Relaxed structures from a DFT study of these cases:
- tricarbonyl(trimethylenemethane)ruthenium adsorbed on a full inhibitor layer of HCOOH (bound by HCOOH + OH* → CHO2* + H2O; 1.4 per nm²) on methylated amorphous SiO2 (a model of SiOCH), with 2.8 Si-CH3 and 1.4 OH per nm²
- the reaction Ru(tmm)(CO)3 → Ru(tmm)(CO)2* + CO (Ru(tmm)(CO)3 = tricarbonyl(trimethylenemethane)ruthenium) at a full inhibitor layer of HCOOH (bound by HCOOH + OH* → CHO2* + H2O; 1.4 per nm²) on methylated amorphous SiO2 (a model of SiOCH), with 2.8 Si-CH3 and 1.4 OH per nm²
- the reaction [CHO2]* + Ru(tmm)(CO)3 → [CHO2]Ru(tmm)(CO)2* + CO (Ru(tmm)(CO)3 = tricarbonyl(trimethylenemethane)ruthenium) at a full inhibitor layer of HCOOH (bound by HCOOH + OH* → CHO2* + H2O; 1.4 per nm²) on methylated amorphous SiO2 (a model of SiOCH), with 2.8 Si-CH3 and 1.4 OH per nm²
- tricarbonyl(trimethylenemethane)ruthenium adsorbed on a full inhibitor layer of HCOOH (bound by HCOOH + OH* → CHO2* + H2O; 1.4 per nm²), less one molecule per cell, on methylated amorphous SiO2 (a model of SiOCH), with 2.8 Si-CH3 and 1.4 OH per nm²
- the reaction Ru(tmm)(CO)3 → Ru(tmm)(CO)2* + CO (Ru(tmm)(CO)3 = tricarbonyl(trimethylenemethane)ruthenium) at a full inhibitor layer of HCOOH (bound by HCOOH + OH* → CHO2* + H2O; 1.4 per nm²), less one molecule per cell, on methylated amorphous SiO2 (a model of SiOCH), with 2.8 Si-CH3 and 1.4 OH per nm²
- the reaction [CHO2]* + Ru(tmm)(CO)3 → [CHO2]Ru(tmm)(CO)2* + CO (Ru(tmm)(CO)3 = tricarbonyl(trimethylenemethane)ruthenium) at a full inhibitor layer of HCOOH (bound by HCOOH + OH* → CHO2* + H2O; 1.4 per nm²), less one molecule per cell, on methylated amorphous SiO2 (a model of SiOCH), with 2.8 Si-CH3 and 1.4 OH per nm²
- the reaction O-H* + Ru(tmm)(CO)3 → O-Ru(CO)3(tmm·H)* (Ru(tmm)(CO)3 = tricarbonyl(trimethylenemethane)ruthenium) at a full inhibitor layer of HCOOH (bound by HCOOH + OH* → CHO2* + H2O; 1.4 per nm²), less one molecule per cell, on methylated amorphous SiO2 (a model of SiOCH), with 2.8 Si-CH3 and 1.4 OH per nm²

They can include metastable forms and reference structures, such as a clean host or a free molecule. Learned potentials proposed many of the starting structures, and made any amorphous part.

A slab (C13H26O61RuSi29), relaxed in r2SCAN+rVV10 with the first 34 atoms held:
130
Lattice="12.0481 0 0 -0.1842 12.0409 0 0 0 27.5" pbc="T T F"
H 6.495 8.504 6
H 1.397 2.37 6.221
H 5.891 4.253 6.189
H 11.44 11.547 6.235
O 0.269 11.591 6.618
O 0.771 2.226 6.933
O 8.161 3.645 7.092
H 10.633 4.226 7.212
Si 6.606 3.958 7.436
Si 6.571 8.685 7.449
Si 0.771 0.764 7.654
O 7.192 10.182 7.743
H 2.94 4.14 7.884
Si 9.444 3.98 8.027
O 5.941 2.668 8.148
O 7.549 7.546 8.092
O 5.076 8.57 8.086
O 2.237 0.405 8.21
O 6.488 5.182 8.481
O 9.145 0.083 8.704
O 11.695 0.874 8.784
O 9.067 5.368 8.81
O 3.884 10.753 8.875
O 9.703 2.679 8.951
Si 7.654 6.183 8.968
Si 7.948 10.878 9
Si 3.326 0.06 9.347
Si 10.2 1.178 9.301
Si 4.285 9.267 9.312
O 8.806 9.659 9.647
O 2.968 8.441 9.835
O 6.863 11.426 10.101
O 5.329 9.28 10.562
O 2.308 11.819 10.685
Si 3.009 4.302 9.327
O 3.031 5.898 9.444
O 4.471 1.161 9.654
Si 5.354 2.514 9.659
O 4.37 3.74 9.989
O 1.787 3.629 10.155
O 7.333 6.432 10.532
Si 2.858 7.019 10.562
O 6.528 2.621 10.781
O 10.315 1.107 10.91
O 1.404 6.791 11.244
Si 9.193 9.483 11.217
O 11.713 3.281 11.545
O 10.666 10.039 11.492
O 4.138 7.022 11.572
Si 1.285 3.331 11.669
O 9.015 7.97 11.736
Si 7.085 11.479 11.709
O 9.007 3.178 11.794
Si 10.43 2.384 11.912
Si 4.978 8.386 11.915
Si 7.565 2.445 12.009
Si 7.696 7.056 11.97
Si 1.993 0.303 12.129
O 7.897 0.865 12.099
O 8.167 10.361 12.095
O 1.958 1.942 12.201
O 0.287 11.869 12.304
O 6.414 7.921 12.519
O 1.65 4.599 12.648
Si 1.129 6.152 12.711
O 5.836 11.239 12.704
Si 11.405 10.661 12.787
O 3.991 9.227 12.876
O 8.062 5.937 13.076
O 2.736 11.594 13.225
O 11.655 6.206 13.281
O 0.235 9.427 13.335
O 10.703 1.88 13.425
O 7.009 2.838 13.482
O 1.892 7.208 13.7
O 10.305 11.305 13.836
Si 3.345 10.272 13.943
Si 1.117 8.513 14.342
Si 10.174 0.746 14.43
Si 5.935 11.25 14.361
H 7.134 9.183 14.62
Si 8.428 5.895 14.662
O 6.143 0.746 14.826
O 8.673 1.138 14.85
Si 7.228 1.939 14.845
H 8.277 10.498 14.757
Si 11.33 6.503 14.885
O 2.279 9.483 14.882
O 4.522 10.707 14.941
O 8.983 4.325 14.981
O 9.738 6.803 14.976
C 7.273 10.186 15.025
O 3.118 2.263 15.172
H 6.093 5.753 15.338
O 0.704 12.022 15.323
O 0.053 7.874 15.38
H 11.798 4.132 15.464
H 6.687 7.398 15.46
C 6.95 6.356 15.645
H 1.104 5.215 15.751
O 10.949 0.871 15.903
C 0.018 5.116 15.855
H 7.191 10.133 16.113
C 0.128 0.397 16.153
C 9.384 4.04 16.237
C 3.117 2.093 16.302
H 9.816 3.034 16.294
C 6.826 2.825 16.407
H 6.877 3.907 16.39
H 5.8 2.54 16.64
H 7.12 6.231 16.713
H 11.828 5.159 16.917
H 0.355 0.448 17.224
H 7.443 2.471 17.236
O 9.278 4.782 17.174
H 5.138 0 17.275
H 2.65 11.184 17.271
C 4.946 0.46 18.236
Ru 3.165 1.825 18.205
C 2.502 11.667 18.229
C 1.414 2.495 18.568
C 4.098 3.446 18.607
H 5.799 0.877 18.757
O 0.355 2.871 18.793
H 1.591 11.417 18.76
O 4.679 4.396 18.869
C 3.824 0.015 19
C 3.533 0.797 20.162
H 2.631 0.583 20.722
H 4.355 1.217 20.728

A slab (C13H26O61RuSi29), relaxed in r2SCAN+rVV10 with the first 34 atoms held:
130
Lattice="12.0481 0 0 -0.1842 12.0409 0 0 0 27.5" pbc="T T F"
H 6.495 8.504 6
H 1.397 2.37 6.221
H 5.891 4.253 6.189
H 11.44 11.547 6.235
O 0.269 11.591 6.618
O 0.771 2.226 6.933
O 8.161 3.645 7.092
H 10.633 4.226 7.212
Si 6.606 3.958 7.436
Si 6.571 8.685 7.449
Si 0.771 0.764 7.654
O 7.192 10.182 7.743
H 2.94 4.14 7.884
Si 9.444 3.98 8.027
O 5.941 2.668 8.148
O 7.549 7.546 8.092
O 5.076 8.57 8.086
O 2.237 0.405 8.21
O 6.488 5.182 8.481
O 9.145 0.083 8.704
O 11.695 0.874 8.784
O 9.067 5.368 8.81
O 3.884 10.753 8.875
O 9.703 2.679 8.951
Si 7.654 6.183 8.968
Si 7.948 10.878 9
Si 3.326 0.06 9.347
Si 10.2 1.178 9.301
Si 4.285 9.267 9.312
O 8.806 9.659 9.647
O 2.968 8.441 9.835
O 6.863 11.426 10.101
O 5.329 9.28 10.562
O 2.308 11.819 10.685
Si 3.016 4.3 9.324
O 3.045 5.897 9.429
O 4.471 1.161 9.653
Si 5.356 2.512 9.659
O 4.375 3.74 9.991
O 1.795 3.623 10.148
O 7.331 6.431 10.531
Si 2.86 7.013 10.55
O 6.528 2.613 10.78
O 10.314 1.11 10.91
O 1.398 6.773 11.211
Si 9.185 9.487 11.224
O 11.713 3.287 11.521
O 10.646 10.061 11.529
O 4.136 7.016 11.564
Si 1.285 3.327 11.658
O 9.009 7.972 11.737
Si 7.078 11.48 11.711
O 9 3.183 11.785
Si 10.426 2.397 11.9
Si 4.97 8.384 11.911
Si 7.562 2.443 12.012
Si 7.69 7.056 11.969
Si 1.993 0.298 12.133
O 7.897 0.864 12.106
O 8.155 10.359 12.101
O 1.953 1.938 12.204
O 0.291 11.858 12.321
O 6.407 7.92 12.517
O 1.654 4.595 12.637
Si 1.127 6.147 12.684
O 5.829 11.233 12.7
Si 11.384 10.68 12.828
O 3.975 9.219 12.866
O 8.049 5.94 13.079
O 2.743 11.591 13.224
O 11.654 6.189 13.255
O 10.705 1.916 13.416
O 0.174 9.428 13.4
O 7.002 2.842 13.48
O 1.89 7.22 13.652
Si 3.345 10.265 13.942
O 10.319 11.359 13.896
Si 1.11 8.497 14.339
Si 5.938 11.236 14.36
Si 10.186 0.816 14.462
H 7.275 9.226 14.478
Si 8.402 5.936 14.669
O 6.157 0.731 14.812
O 8.682 1.202 14.881
Si 7.207 1.951 14.855
Si 11.324 6.463 14.86
O 2.264 9.482 14.871
H 8.283 10.595 14.899
O 4.532 10.676 14.933
O 9.74 6.814 14.95
C 7.288 10.175 15.013
O 8.901 4.363 15.05
O 0.976 0.294 15.309
H 6.07 5.858 15.342
H 11.657 4.069 15.415
H 6.679 7.5 15.41
O 0.093 7.792 15.381
C 6.933 6.463 15.631
H 1.03 5.066 15.697
C -0.059 5.03 15.811
O 10.985 1.041 15.912
C 0.231 0.762 16.124
H 7.095 9.99 16.072
H 6.732 3.94 16.328
C 9.263 4.103 16.323
H 10.599 10.064 16.303
C 6.702 2.858 16.38
H 9.645 3.079 16.42
H 5.667 2.558 16.555
H 7.099 6.366 16.703
H 11.766 5.086 16.876
H 8.825 8.582 17.108
H 0.518 1.02 17.153
O 9.18 4.883 17.232
C 11.12 9.912 17.241
H 7.272 2.536 17.251
H 0.1 10.256 17.272
O 7.976 0.085 17.744
C 9.38 8.444 18.028
C 10.768 8.775 18.036
C 8.593 11.477 18.246
H 9.024 7.664 18.689
Ru 9.915 10.373 19.062
C 11.408 8.71 19.31
H 0.382 9.056 19.399
C 11.023 11.796 19.686
O 11.911 0.597 20.016
H 11.098 7.947 20.012
C 8.954 10.047 20.69
O 8.398 9.807 21.66

A slab (C13H26O61RuSi29), relaxed in r2SCAN+rVV10 with the first 34 atoms held:
130
Lattice="12.0481 0 0 -0.1842 12.0409 0 0 0 27.5" pbc="T T F"
H 6.495 8.504 6
H 1.397 2.37 6.221
H 5.891 4.253 6.189
H 11.44 11.547 6.235
O 0.269 11.591 6.618
O 0.771 2.226 6.933
O 8.161 3.645 7.092
H 10.633 4.226 7.212
Si 6.606 3.958 7.436
Si 6.571 8.685 7.449
Si 0.771 0.764 7.654
O 7.192 10.182 7.743
H 2.94 4.14 7.884
Si 9.444 3.98 8.027
O 5.941 2.668 8.148
O 7.549 7.546 8.092
O 5.076 8.57 8.086
O 2.237 0.405 8.21
O 6.488 5.182 8.481
O 9.145 0.083 8.704
O 11.695 0.874 8.784
O 9.067 5.368 8.81
O 3.884 10.753 8.875
O 9.703 2.679 8.951
Si 7.654 6.183 8.968
Si 7.948 10.878 9
Si 3.326 0.06 9.347
Si 10.2 1.178 9.301
Si 4.285 9.267 9.312
O 8.806 9.659 9.647
O 2.968 8.441 9.835
O 6.863 11.426 10.101
O 5.329 9.28 10.562
O 2.308 11.819 10.685
Si 3.009 4.302 9.327
O 3.031 5.898 9.444
O 4.471 1.161 9.654
Si 5.354 2.514 9.659
O 4.371 3.74 9.989
O 1.788 3.628 10.155
O 7.333 6.432 10.532
Si 2.858 7.019 10.562
O 6.527 2.62 10.781
O 10.315 1.107 10.91
O 1.404 6.792 11.245
Si 9.193 9.484 11.218
O 11.713 3.282 11.544
O 10.665 10.041 11.495
O 4.138 7.022 11.572
Si 1.285 3.331 11.669
O 9.014 7.971 11.737
Si 7.085 11.479 11.709
O 9.006 3.179 11.791
Si 10.429 2.385 11.91
Si 4.977 8.387 11.915
Si 7.565 2.445 12.008
Si 7.695 7.056 11.971
Si 1.993 0.303 12.129
O 7.898 0.865 12.099
O 8.166 10.361 12.095
O 1.958 1.941 12.202
O 0.288 11.868 12.308
O 6.413 7.922 12.519
O 1.651 4.599 12.648
Si 1.13 6.152 12.712
O 5.835 11.238 12.702
Si 11.404 10.662 12.791
O 3.99 9.227 12.875
O 8.061 5.94 13.078
O 2.737 11.595 13.226
O 11.656 6.205 13.282
O 0.232 9.425 13.339
O 10.7 1.882 13.423
O 7.011 2.838 13.482
O 1.893 7.209 13.7
O 10.308 11.307 13.842
Si 3.344 10.272 13.943
Si 1.117 8.512 14.344
Si 10.175 0.75 14.432
Si 5.935 11.25 14.359
H 7.136 9.185 14.614
Si 8.426 5.9 14.665
O 6.141 0.746 14.822
Si 7.228 1.938 14.845
H 8.278 10.5 14.754
O 8.672 1.136 14.853
Si 11.331 6.501 14.886
O 2.278 9.485 14.882
O 4.523 10.705 14.94
O 8.975 4.328 14.986
O 9.739 6.804 14.977
C 7.274 10.186 15.022
O 3.093 2.311 15.221
H 6.082 5.796 15.32
O 0.71 12.037 15.331
O 0.056 7.87 15.383
H 11.79 4.129 15.461
H 6.717 7.421 15.496
C 6.952 6.368 15.649
H 1.101 5.205 15.748
O 10.956 0.898 15.899
C 0.015 5.11 15.854
C 0.146 0.455 16.15
H 7.192 10.132 16.11
C 9.376 4.045 16.242
C 3.113 2.128 16.348
H 9.807 3.038 16.299
C 6.825 2.827 16.405
H 6.827 3.909 16.362
H 5.816 2.502 16.664
H 7.112 6.207 16.715
H 11.826 5.152 16.916
H 0.396 0.574 17.21
H 7.472 2.52 17.229
O 9.274 4.789 17.178
H 4.887 11.988 17.245
H 2.558 11.216 17.305
C 4.927 0.409 18.214
Ru 3.197 1.838 18.247
C 2.456 11.699 18.27
C 4.191 3.422 18.648
H 5.812 0.788 18.711
C 1.479 2.561 18.665
H 1.552 11.479 18.826
O 0.436 2.964 18.917
O 4.807 4.352 18.904
C 3.63 12.039 19.01
C 3.586 0.781 20.185
H 4.44 1.165 20.729
H 2.695 0.593 20.772

A slab (C6H20O58Si29), relaxed in r2SCAN+rVV10 with the first 34 atoms held:
113
Lattice="12.0481 0 0 -0.1842 12.0409 0 0 0 25" pbc="T T F"
H 6.495 8.504 6
H 1.397 2.37 6.221
H 5.891 4.253 6.189
H 11.44 11.547 6.235
O 0.269 11.591 6.618
O 0.771 2.226 6.933
O 8.161 3.645 7.092
H 10.633 4.226 7.212
Si 6.606 3.958 7.436
Si 6.571 8.685 7.449
Si 0.771 0.764 7.654
O 7.192 10.182 7.744
H 2.94 4.14 7.884
Si 9.444 3.98 8.027
O 5.941 2.668 8.148
O 7.549 7.546 8.092
O 5.076 8.57 8.086
O 2.237 0.405 8.21
O 6.488 5.182 8.481
O 9.145 0.083 8.704
O 11.695 0.874 8.784
O 9.067 5.368 8.81
O 3.884 10.753 8.875
O 9.703 2.679 8.951
Si 7.654 6.183 8.968
Si 7.948 10.878 9.001
Si 3.326 0.06 9.347
Si 10.2 1.178 9.301
Si 4.285 9.267 9.312
O 8.806 9.659 9.647
O 2.968 8.441 9.835
O 6.863 11.426 10.101
O 5.329 9.28 10.562
O 2.308 11.819 10.685
Si 3.011 4.301 9.326
O 3.03 5.898 9.439
O 4.47 1.162 9.654
Si 5.354 2.514 9.66
O 4.373 3.742 9.99
O 1.792 3.626 10.155
O 7.33 6.433 10.53
Si 2.858 7.017 10.558
O 6.522 2.615 10.788
O 10.311 1.107 10.91
O 1.402 6.788 11.238
Si 9.191 9.485 11.22
O 11.711 3.282 11.531
O 10.655 10.055 11.51
O 4.139 7.015 11.565
Si 1.282 3.33 11.666
O 9.012 7.971 11.737
Si 7.082 11.475 11.71
O 8.999 3.179 11.789
Si 10.424 2.39 11.905
Si 4.972 8.385 11.912
Si 7.561 2.441 12.016
Si 7.691 7.058 11.968
Si 1.997 0.302 12.132
O 7.892 0.861 12.11
O 8.166 10.361 12.099
O 1.957 1.943 12.208
O 0.293 11.865 12.311
O 6.409 7.923 12.517
O 1.641 4.599 12.648
Si 1.122 6.154 12.705
O 5.835 11.217 12.7
Si 11.398 10.673 12.806
O 3.972 9.215 12.866
O 8.05 5.937 13.074
O 2.75 11.595 13.221
O 11.646 6.21 13.27
O 10.699 1.902 13.42
O 0.208 9.427 13.358
O 7.012 2.832 13.493
O 1.883 7.211 13.693
Si 3.346 10.266 13.941
O 10.332 11.337 13.88
Si 1.107 8.511 14.346
Si 5.945 11.219 14.36
Si 10.196 0.786 14.457
H 7.237 9.186 14.545
Si 8.402 5.92 14.663
O 6.166 0.716 14.813
H 8.296 10.548 14.822
O 8.693 1.166 14.891
Si 7.224 1.927 14.855
Si 11.312 6.502 14.873
O 2.264 9.493 14.876
O 4.536 10.669 14.933
O 8.927 4.348 15.02
O 9.723 6.816 14.963
C 7.298 10.167 15.016
O 1.004 0.309 15.258
H 6.576 7.393 15.319
H 11.699 4.12 15.432
H 6.105 5.71 15.422
O 0.054 7.854 15.385
C 6.922 6.407 15.627
H 1.047 5.146 15.725
C -0.041 5.087 15.833
O 11.003 0.99 15.907
C 0.256 0.728 16.096
H 7.165 10.044 16.094
C 9.301 4.075 16.285
C 6.742 2.795 16.41
H 9.705 3.058 16.363
H 6.862 3.871 16.449
H 5.68 2.571 16.538
H 7.122 6.422 16.697
H 11.774 5.134 16.895
H 0.549 0.954 17.13
O 9.202 4.834 17.209
H 7.261 2.365 17.269

A slab (C13H26O61RuSi29), relaxed in r2SCAN+rVV10 with the first 34 atoms held:
130
Lattice="12.0481 0 0 -0.1842 12.0409 0 0 0 27.5" pbc="T T F"
H 6.495 8.504 6
H 1.397 2.37 6.221
H 5.891 4.253 6.189
H 11.44 11.547 6.235
O 0.269 11.591 6.618
O 0.771 2.226 6.933
O 8.161 3.645 7.092
H 10.633 4.226 7.212
Si 6.606 3.958 7.436
Si 6.571 8.685 7.449
Si 0.771 0.764 7.654
O 7.192 10.182 7.743
H 2.94 4.14 7.884
Si 9.444 3.98 8.027
O 5.941 2.668 8.148
O 7.549 7.546 8.092
O 5.076 8.57 8.086
O 2.237 0.405 8.21
O 6.488 5.182 8.481
O 9.145 0.083 8.704
O 11.695 0.874 8.784
O 9.067 5.368 8.81
O 3.884 10.753 8.875
O 9.703 2.679 8.951
Si 7.654 6.183 8.968
Si 7.948 10.878 9
Si 3.326 0.06 9.347
Si 10.2 1.178 9.301
Si 4.285 9.267 9.312
O 8.806 9.659 9.647
O 2.968 8.441 9.835
O 6.863 11.426 10.101
O 5.329 9.28 10.562
O 2.308 11.819 10.685
Si 3.01 4.303 9.321
O 3.044 5.9 9.425
O 4.47 1.16 9.649
Si 5.351 2.513 9.661
O 4.364 3.737 9.99
O 1.776 3.642 10.137
O 7.326 6.429 10.531
Si 2.867 7.014 10.547
O 6.505 2.612 10.8
O 10.311 1.109 10.909
O 1.405 6.789 11.213
Si 9.18 9.481 11.225
O 11.686 3.305 11.502
O 10.641 10.047 11.544
Si 1.257 3.333 11.641
O 4.14 7.011 11.562
O 9.003 7.966 11.736
Si 7.076 11.478 11.712
O 8.977 3.19 11.759
Si 10.403 2.408 11.884
Si 4.972 8.382 11.909
Si 7.551 2.44 12.023
Si 7.684 7.05 11.972
Si 1.987 0.3 12.131
O 7.892 0.862 12.11
O 8.155 10.359 12.1
O 1.919 1.939 12.168
O 0.301 11.818 12.326
O 6.404 7.919 12.518
O 1.623 4.599 12.63
Si 1.119 6.158 12.676
O 5.827 11.225 12.701
Si 11.375 10.665 12.843
O 3.964 9.214 12.855
O 8.037 5.932 13.082
O 11.641 6.248 13.225
O 2.744 11.602 13.227
O 10.671 1.937 13.399
O 0.13 9.398 13.445
O 7.031 2.828 13.509
O 1.881 7.21 13.672
Si 3.351 10.27 13.928
O 10.354 11.376 13.924
O 3.974 2.876 14.192
Si 1.107 8.487 14.354
Si 5.951 11.218 14.363
Si 10.215 0.838 14.472
H 7.242 9.184 14.533
Si 8.385 5.921 14.675
O 6.18 0.711 14.821
Si 11.306 6.419 14.841
H 8.298 10.55 14.813
O 8.708 1.174 14.922
Si 7.234 1.928 14.878
O 9.735 6.793 14.938
O 2.255 9.494 14.856
O 4.534 10.668 14.928
O 1.1 1.065 15.025
C 3.359 3.312 15.028
C 7.302 10.163 15.007
H 11.688 4.024 15.079
O 8.896 4.35 15.051
H 6.056 5.825 15.332
O 0.102 7.747 15.421
H 6.665 7.469 15.467
C -0.061 4.909 15.647
H 1.029 4.977 15.583
C 6.916 6.424 15.644
O 11.064 1.125 15.88
C 0.351 1.252 15.944
H 7.18 10.033 16.085
C 9.28 4.111 16.325
C 6.756 2.797 16.434
H 9.674 3.094 16.429
H 6.744 3.882 16.401
H 0.678 10.757 16.509
H 5.744 2.457 16.662
H 11.731 4.78 16.694
H 7.084 6.297 16.712
H 0.665 1.559 16.95
O 9.204 4.906 17.22
H 7.383 2.491 17.273
H 2.432 9.175 17.317
C 0.098 10.525 17.396
C 9.869 8.359 17.543
O 8.721 8.438 17.604
H 11.289 11.154 17.599
Ru 11.747 8.33 17.656
C 1.805 8.98 18.179
C 11.856 6.634 18.458
C 0.759 9.891 18.492
H 2.253 8.409 18.983
O 11.949 5.669 19.081
C 11.892 9.407 19.501
H 11.02 10.005 19.736
H 0.245 8.832 20.327

A slab (C12H26O60RuSi29), relaxed in r2SCAN+rVV10 with the first 34 atoms held:
128
Lattice="12.0481 0 0 -0.1842 12.0409 0 0 0 27.5" pbc="T T F"
H 6.495 8.504 6
H 1.397 2.37 6.221
H 5.891 4.253 6.189
H 11.44 11.547 6.235
O 0.269 11.591 6.618
O 0.771 2.226 6.933
O 8.161 3.645 7.092
H 10.633 4.226 7.212
Si 6.606 3.958 7.436
Si 6.571 8.685 7.449
Si 0.771 0.764 7.654
O 7.192 10.182 7.743
H 2.94 4.14 7.884
Si 9.444 3.98 8.027
O 5.941 2.668 8.148
O 7.549 7.546 8.092
O 5.076 8.57 8.086
O 2.237 0.405 8.21
O 6.488 5.182 8.481
O 9.145 0.083 8.704
O 11.695 0.874 8.784
O 9.067 5.368 8.81
O 3.884 10.753 8.875
O 9.703 2.679 8.951
Si 7.654 6.183 8.968
Si 7.948 10.878 9
Si 3.326 0.06 9.347
Si 10.2 1.178 9.301
Si 4.285 9.267 9.312
O 8.806 9.659 9.647
O 2.968 8.441 9.835
O 6.863 11.426 10.101
O 5.329 9.28 10.562
O 2.308 11.819 10.685
Si 3.01 4.301 9.322
O 3.043 5.899 9.423
O 4.47 1.16 9.65
Si 5.351 2.512 9.659
O 4.366 3.738 9.99
O 1.781 3.637 10.143
O 7.328 6.429 10.531
Si 2.868 7.013 10.545
O 6.511 2.611 10.791
O 10.311 1.109 10.91
O 1.406 6.788 11.21
Si 9.181 9.482 11.225
O 11.695 3.297 11.511
O 10.643 10.049 11.545
O 4.142 7.009 11.559
Si 1.266 3.329 11.65
O 9.005 7.967 11.736
Si 7.075 11.478 11.712
O 8.98 3.189 11.762
Si 10.407 2.406 11.887
Si 4.974 8.38 11.908
Si 7.552 2.442 12.017
Si 7.687 7.05 11.971
Si 1.99 0.298 12.134
O 7.89 0.863 12.11
O 8.156 10.36 12.1
O 1.934 1.937 12.179
O 0.302 11.821 12.33
O 6.406 7.918 12.518
O 1.63 4.601 12.632
Si 1.122 6.157 12.672
O 5.826 11.221 12.7
Si 11.372 10.67 12.846
O 3.965 9.208 12.857
O 8.042 5.931 13.079
O 11.643 6.245 13.222
O 2.745 11.593 13.225
O 10.667 1.936 13.405
O 7.012 2.834 13.495
O 0.123 9.403 13.455
O 1.879 7.214 13.667
Si 3.352 10.263 13.93
O 10.343 11.379 13.92
Si 1.104 8.487 14.354
Si 5.947 11.221 14.362
Si 10.198 0.838 14.473
H 7.235 9.191 14.554
Si 8.389 5.914 14.672
O 6.161 0.72 14.809
Si 11.31 6.411 14.837
H 8.298 10.556 14.805
O 8.688 1.183 14.913
Si 7.214 1.937 14.866
O 9.741 6.784 14.939
O 2.254 9.49 14.859
O 4.535 10.661 14.929
O 8.9 4.341 15.042
C 7.302 10.177 15.014
O 1.075 1.023 15.052
H 11.686 4.013 15.069
H 6.071 5.792 15.352
H 6.649 7.45 15.43
O 0.105 7.738 15.422
C -0.055 4.896 15.635
H 1.035 4.964 15.56
C 6.92 6.417 15.641
O 11.033 1.112 15.891
C 0.323 1.211 15.967
H 7.188 10.062 16.093
C 9.276 4.094 16.316
C 6.71 2.807 16.411
H 9.65 3.068 16.422
H 5.646 2.588 16.525
H 6.833 3.882 16.453
H 0.676 10.739 16.529
H 11.745 4.766 16.685
H 7.097 6.325 16.711
H 0.633 1.492 16.982
O 9.212 4.889 17.212
H 7.214 2.372 17.277
H 2.43 9.164 17.327
C 0.094 10.501 17.412
C 9.871 8.332 17.545
O 8.723 8.412 17.603
H 11.281 11.125 17.614
Ru 11.749 8.304 17.659
C 1.805 8.96 18.187
C 11.865 6.606 18.453
C 0.753 9.864 18.506
H 2.254 8.384 18.986
O -0.082 5.638 19.069
C 11.888 9.371 19.512
H 11.013 9.965 19.749
H 0.242 8.794 20.336

A slab (C6H20O58Si29), relaxed in r2SCAN+rVV10 with the first 34 atoms held:
113
Lattice="12.0481 0 0 -0.1842 12.0409 0 0 0 25" pbc="T T F"
H 6.495 8.504 6
H 1.397 2.37 6.221
H 5.891 4.253 6.189
H 11.44 11.547 6.235
O 0.269 11.591 6.618
O 0.771 2.226 6.933
O 8.161 3.645 7.092
H 10.633 4.226 7.212
Si 6.606 3.958 7.436
Si 6.571 8.685 7.449
Si 0.771 0.764 7.654
O 7.192 10.182 7.744
H 2.94 4.14 7.884
Si 9.444 3.98 8.027
O 5.941 2.668 8.148
O 7.549 7.546 8.092
O 5.076 8.57 8.086
O 2.237 0.405 8.21
O 6.488 5.182 8.481
O 9.145 0.083 8.704
O 11.695 0.874 8.784
O 9.067 5.368 8.81
O 3.884 10.753 8.875
O 9.703 2.679 8.951
Si 7.654 6.183 8.968
Si 7.948 10.878 9.001
Si 3.326 0.06 9.347
Si 10.2 1.178 9.301
Si 4.285 9.267 9.312
O 8.806 9.659 9.647
O 2.968 8.441 9.835
O 6.863 11.426 10.101
O 5.329 9.28 10.562
O 2.308 11.819 10.685
Si 3.01 4.304 9.326
O 3.027 5.9 9.444
O 4.467 1.163 9.656
Si 5.355 2.515 9.662
O 4.371 3.743 9.988
O 1.789 3.628 10.151
O 7.336 6.439 10.531
Si 2.857 7.019 10.565
O 6.514 2.615 10.799
O 10.316 1.105 10.908
O 1.404 6.794 11.249
Si 9.195 9.487 11.217
O 11.708 3.285 11.527
O 10.663 10.067 11.486
O 4.14 7.02 11.57
Si 1.278 3.339 11.663
O 9.018 7.977 11.74
Si 7.087 11.477 11.711
O 8.996 3.182 11.773
Si 10.419 2.393 11.897
Si 4.974 8.388 11.913
Si 7.562 2.442 12.023
Si 7.697 7.06 11.973
Si 2.007 0.313 12.128
O 7.896 0.863 12.106
O 8.179 10.369 12.098
O 1.958 1.951 12.204
O 0.307 11.877 12.357
O 6.411 7.928 12.517
O 1.645 4.602 12.646
Si 1.127 6.157 12.718
O 5.842 11.212 12.701
Si 11.4 10.665 12.79
O 3.962 9.23 12.851
O 8.058 5.941 13.077
O 11.657 6.211 13.29
O 0.22 9.419 13.327
O 2.741 11.625 13.25
O 10.689 1.891 13.402
O 7.036 2.827 13.508
O 1.896 7.217 13.701
Si 3.355 10.276 13.937
O 10.359 11.327 13.884
Si 1.111 8.515 14.338
Si 5.962 11.215 14.363
Si 10.218 0.783 14.464
H 7.203 9.159 14.591
Si 8.416 5.905 14.669
O 6.188 0.712 14.81
H 8.307 10.504 14.762
O 8.717 1.15 14.911
Si 7.25 1.921 14.874
Si 11.319 6.51 14.895
O 2.249 9.526 14.865
O 4.546 10.669 14.928
O 8.964 4.338 15.006
O 9.727 6.818 14.969
C 7.31 10.157 15.015
H 6.099 5.707 15.362
H 6.616 7.383 15.404
O 0.049 7.883 15.378
H 11.768 4.141 15.503
H 0.46 11.777 15.474
C 6.927 6.364 15.635
O 11.114 1.014 15.83
H 1.076 5.217 15.787
C -0.011 5.129 15.879
C 0.321 0.584 16.103
H 7.221 10.086 16.101
C 9.349 4.07 16.275
C 6.776 2.782 16.431
H 9.787 3.068 16.352
H 6.904 3.856 16.473
H 5.715 2.564 16.568
H 7.105 6.292 16.706
H 11.793 5.186 16.938
O 0.993 1.077 16.952
O 9.224 4.827 17.196
H 7.301 2.346 17.284
